Relaxed structures from a DFT study of the gas-phase ligand exchange PtCl2(CO)2 + SiH3N(CH3)2 → Pt(N(CH3)2)Cl(CO)2 + SiH3Cl

They can include metastable forms and fragments. Learned potentials proposed many of the starting structures.

The reactants' complex (4 C, 2 Cl, 9 H, 1 N, 2 O, 1 Pt and 1 Si atoms, singlet), relaxed in ωB97X-D3(BJ):
20
pbc="F F F"
Pt -1.818 1.126 0.015
C -2.295 -0.024 -1.425
O -2.578 -0.737 -2.254
C -1.148 2.577 -1.018
O -0.771 3.466 -1.603
Cl -1.304 2.43 1.826
Cl -2.737 -0.485 1.367
C 0.951 -0.414 1.705
H 1.784 -1.057 2.05
H 1.191 0.633 1.939
H 0.045 -0.678 2.274
N 0.7 -0.563 0.277
C 0.309 -1.913 -0.103
H -0.614 -2.202 0.428
H 0.113 -1.965 -1.186
H 1.091 -2.659 0.134
Si 1.59 0.39 -0.843
H 1.645 1.783 -0.332
H 0.861 0.36 -2.144
H 2.985 -0.07 -1.106
